Relaxed structures from a DFT study of interstitial F in amorphous In-Ga-Zn oxide (In:Ga:Zn = 2:2:1)

They can include metastable forms and reference structures, such as a clean host or a free molecule. Learned potentials proposed many of the starting structures, and made any amorphous part.

A periodic cell (FGa28In28O98Zn14, charge -1), relaxed in r2SCAN:
169
Lattice="12.8194 0 0 0 12.8194 0 0 0 12.8194" pbc="T T T"
Zn 3.698 11.815 0.147
O 5.048 2.698 0.333
O 6.872 5.918 0.417
O 10.917 2.041 0.607
O 3.446 9.877 0.588
Ga 11.92 5.266 0.747
O 12.23 9.346 0.738
In 1.378 9.806 0.668
O 0.458 6.564 0.784
O 5.359 12.715 0.794
O 10.593 6.56 0.889
In 0.366 0.176 1.173
O 2.545 4.154 1.181
Zn 9.091 9.628 1.214
Ga 6.615 11.4 1.246
O 8.75 4.02 1.333
O 8.074 8.074 1.255
Zn 6.233 8.252 1.305
In 2.568 6.329 1.391
In 9.58 0.308 1.526
O 11.327 11.898 1.451
In 8.63 6.123 1.696
Ga 11.652 7.861 1.663
O 2.158 11.899 1.659
O 6.987 1.621 1.949
O 3.16 1.654 1.893
Ga 5.126 1.475 2.044
O 8.339 11.446 1.992
O 5.735 10.078 2.076
O 4.627 7.617 2.16
O 2.064 8.465 2.246
O 11.976 4.312 2.268
Ga 3.972 9.349 2.343
Ga 11.397 2.564 2.486
O 10.413 9.015 2.585
O 0.084 1.481 2.698
Ga 3.128 3.522 2.831
In 7.37 3.396 2.878
Ga 2.839 0.129 2.995
Zn 11.395 10.691 3.022
O 9.891 1.569 3.072
O 5.007 3.054 3.28
O 3.33 5.518 3.265
O 7.04 5.534 3.268
Zn 5.289 6.326 3.444
O 12.376 7.353 3.379
O 4.63 0.167 3.475
O 9.771 6.099 3.607
Ga 0.944 8.525 3.73
O 0.315 10.244 3.881
Zn 8.38 11.06 3.946
F 7.866 9.137 3.995
O 3.818 10.137 4.076
In 11.833 5.272 4.171
O 2.443 2.751 4.402
In 9.988 8.068 4.395
O 11.607 3.024 4.477
O 8.61 3.73 4.482
O 10.174 10.903 4.533
O 1.856 12.806 4.505
O 6.861 11.834 4.73
In 0.484 1.665 4.79
Ga 8.244 5.557 4.833
Ga 2.503 6.115 4.83
Ga 5.059 11.414 4.867
In 4.728 1.894 5.05
O 2.184 7.941 4.975
In 9.783 2.182 5.105
O 0.958 5.205 5.103
O 5.243 7.398 5.129
Ga 0.811 11.459 5.195
Ga 3.968 8.767 5.413
O 12.242 12.685 5.456
O 6.775 1.902 5.658
O 8.512 7.215 5.656
In 6.995 8.592 5.937
O 9.21 0.355 5.957
Ga 10.628 11.976 5.975
O 4.602 12.794 6.005
Ga 7.315 0.194 6.062
O 3.563 5.322 6.084
O 11.096 5.487 6.101
O 11.164 8.44 6.07
O 7.007 4.996 6.156
O 5.327 9.922 6.196
In 2.105 3.76 6.338
O 0.299 2.683 6.711
O 1.424 10.559 6.671
O 3.768 2.433 6.842
Zn 7.56 3.326 6.809
O 8.365 9.932 6.82
In 5.351 5.911 6.912
Zn 11.54 3.831 6.983
O 9.691 3.051 7.069
O 3.392 8.362 7.158
Ga 10.042 9.352 7.242
O 11.001 10.923 7.443
O 1.878 0.452 7.467
Ga 3.733 0.525 7.493
In 11.566 6.873 7.525
Ga 1.692 8.892 7.5
O 6.398 7.558 7.806
O 6.916 12.512 7.758
Zn 0.31 1.395 8.294
Ga 1.812 11.587 8.325
O 11.245 0.835 8.398
O 2.235 4.264 8.365
O 0.337 7.978 8.358
In 4.888 9.036 8.449
Zn 7.822 10.921 8.419
O 9.918 7.941 8.495
O 5.442 4.584 8.575
O 3.702 11.726 8.622
O 7.378 2.673 8.691
O 11.932 5.001 8.713
Zn 8.047 7.093 8.815
In 9.603 1.992 8.857
In 3.959 3.175 8.882
O 4.726 1.239 8.988
Ga 6.767 0.922 9.132
O 1.916 9.861 9.117
O 6.394 10.023 9.414
In 11.274 11.801 9.368
Ga 0.787 4.417 9.483
O 8.545 5.254 9.454
O 0.566 12.301 9.521
O 9.305 10.629 9.674
O 8.523 0.511 9.769
Ga 6.957 4.28 9.769
O 4.001 7.704 9.827
O 0.373 2.655 9.877
Ga 0.539 9.051 10.009
Ga 4.348 12.429 10.23
In 10.514 5.232 10.332
O 11.852 9.946 10.479
O 10.146 3.045 10.634
O 1.47 5.694 10.577
In 3.626 5.75 10.621
In 9.997 8.745 10.629
O 6.108 0.09 10.706
O 8.152 7.718 10.71
O 11.355 7.094 10.833
O 3.575 3.634 10.898
O 5.882 5.537 10.885
Zn 1.329 0.023 11.155
Ga 6.169 10.101 11.211
O 4.4 10.745 11.19
In 8.883 11.951 11.308
O 7.213 3.191 11.437
O 10.984 12.476 11.414
O 3.222 0.379 11.55
In 12.032 2.383 11.585
Zn 0.362 6.829 11.632
O 1.422 8.604 11.582
In 3.623 8.657 11.629
Ga 6.828 6.955 11.703
O 11.835 4.485 11.942
O 5.798 8.488 12.085
In 6.434 1.327 12.339
O 9.867 10.119 12.346
O 7.268 10.98 12.349
Ga 11.583 10.88 12.39
O 0.572 11.491 12.433
O 0.952 1.548 12.463
In 9.096 2.9 12.478
O 3.516 6.717 12.466
O 8.483 0.817 12.633
In 2.926 2.551 12.608
Zn 5.957 4.356 12.59

A periodic cell (FGa28In28O98Zn14, charge -1), relaxed in HSE06:
169
Lattice="12.8194 0 0 0 12.8194 0 0 0 12.8194" pbc="T T T"
Zn 3.701 11.822 0.156
O 5.048 2.705 0.32
O 6.894 5.933 0.386
O 10.927 2.056 0.587
O 3.429 9.876 0.583
In 1.374 9.797 0.661
Ga 11.919 5.279 0.762
O 0.469 6.554 0.782
O 12.236 9.345 0.76
O 5.369 12.723 0.801
O 10.601 6.571 0.912
In 0.371 0.173 1.168
O 2.552 4.149 1.18
Zn 9.102 9.611 1.228
Ga 6.622 11.405 1.228
O 8.747 4.028 1.296
O 8.074 8.07 1.324
Zn 6.233 8.252 1.278
In 2.557 6.317 1.397
In 9.605 0.296 1.521
O 11.334 11.896 1.457
In 8.634 6.121 1.683
Ga 11.655 7.867 1.687
O 2.158 11.913 1.66
O 6.965 1.649 1.938
O 3.158 1.656 1.886
O 5.73 10.08 2.03
O 8.339 11.455 1.982
Ga 5.114 1.489 2.052
O 4.635 7.618 2.16
O 2.067 8.471 2.242
O 11.972 4.312 2.271
Ga 3.98 9.345 2.334
Ga 11.396 2.564 2.474
O 10.423 9.012 2.617
O 0.059 1.463 2.691
Ga 3.117 3.514 2.836
In 7.404 3.394 2.85
Ga 2.842 0.137 2.996
O 9.877 1.586 3.044
Zn 11.404 10.69 3.046
O 7.039 5.508 3.247
O 4.98 3.044 3.302
O 3.318 5.519 3.259
Zn 5.288 6.322 3.436
O 12.4 7.346 3.378
O 4.626 0.188 3.485
O 9.774 6.08 3.602
Ga 0.961 8.527 3.731
O 0.324 10.238 3.904
Zn 8.371 11.071 3.938
F 7.861 9.155 4.018
O 3.851 10.124 4.075
In 11.854 5.267 4.172
O 2.386 2.763 4.386
In 9.98 8.033 4.393
O 11.601 3.019 4.466
O 8.603 3.71 4.472
O 10.168 10.951 4.527
O 1.843 12.811 4.491
O 6.858 11.842 4.75
In 0.475 1.667 4.777
Ga 8.236 5.538 4.809
Ga 2.511 6.111 4.832
Ga 5.067 11.397 4.903
O 2.206 7.936 4.964
In 4.754 1.871 5.055
In 9.79 2.184 5.092
O 0.965 5.212 5.106
O 5.246 7.377 5.134
Ga 0.817 11.469 5.202
Ga 3.98 8.752 5.411
O 12.25 12.691 5.467
O 8.494 7.197 5.624
O 6.774 1.889 5.683
O 9.22 0.372 5.945
In 6.994 8.569 5.935
Ga 10.633 11.989 5.977
O 4.584 12.781 6.016
Ga 7.333 0.194 6.077
O 7.024 4.977 6.146
O 3.565 5.316 6.087
O 11.127 5.508 6.094
O 11.136 8.442 6.059
O 5.341 9.895 6.192
In 2.103 3.749 6.32
O 0.293 2.689 6.694
O 1.419 10.578 6.685
O 3.77 2.435 6.816
Zn 7.579 3.312 6.813
O 8.347 9.894 6.839
In 5.366 5.866 6.889
Zn 11.536 3.845 6.98
O 9.705 3.031 7.071
O 3.392 8.38 7.16
Ga 10.036 9.355 7.239
O 10.971 10.934 7.448
O 1.87 0.472 7.48
Ga 3.724 0.543 7.5
In 11.579 6.891 7.514
Ga 1.701 8.921 7.512
O 6.401 7.513 7.794
O 6.947 12.52 7.774
Zn 0.291 1.407 8.289
O 2.233 4.241 8.344
O 0.338 8.001 8.345
Ga 1.805 11.611 8.335
O 11.232 0.826 8.425
Zn 7.798 10.893 8.425
O 9.934 7.94 8.487
In 4.909 8.941 8.458
O 5.467 4.559 8.557
O 3.675 11.779 8.65
O 7.404 2.67 8.7
O 11.934 5.026 8.708
Zn 8.072 7.079 8.806
In 9.61 1.991 8.875
In 3.963 3.19 8.869
O 4.736 1.27 8.976
Ga 6.771 0.93 9.143
O 1.912 9.879 9.123
O 6.356 10.004 9.408
In 11.269 11.794 9.378
Ga 0.793 4.427 9.457
O 8.554 5.248 9.473
O 0.552 12.3 9.53
O 9.291 10.625 9.684
O 8.52 0.533 9.805
Ga 6.968 4.268 9.767
O 0.355 2.681 9.874
O 3.989 7.683 9.852
Ga 0.539 9.065 10.005
Ga 4.339 12.451 10.244
In 10.524 5.236 10.325
O 11.845 9.938 10.473
O 10.165 3.058 10.641
O 1.466 5.705 10.552
In 9.991 8.745 10.627
O 6.089 0.126 10.715
In 3.603 5.745 10.66
O 8.147 7.722 10.693
O 11.332 7.093 10.84
O 3.545 3.639 10.885
O 5.873 5.524 10.871
Zn 1.318 0.019 11.165
Ga 6.152 10.107 11.205
O 4.396 10.757 11.202
In 8.882 11.948 11.309
O 7.226 3.182 11.44
O 10.962 12.43 11.421
O 3.21 0.388 11.558
In 12.064 2.448 11.603
Zn 0.353 6.823 11.629
O 1.417 8.606 11.573
In 3.617 8.661 11.636
Ga 6.819 6.95 11.667
O 11.836 4.519 11.95
O 5.797 8.483 12.065
O 7.264 10.989 12.325
In 6.441 1.332 12.358
O 9.868 10.086 12.353
Ga 11.574 10.865 12.398
O 0.562 11.483 12.445
O 0.95 1.556 12.466
In 9.107 2.88 12.467
O 3.497 6.729 12.479
In 2.935 2.555 12.608
Zn 5.983 4.356 12.578
O 8.487 0.813 12.654
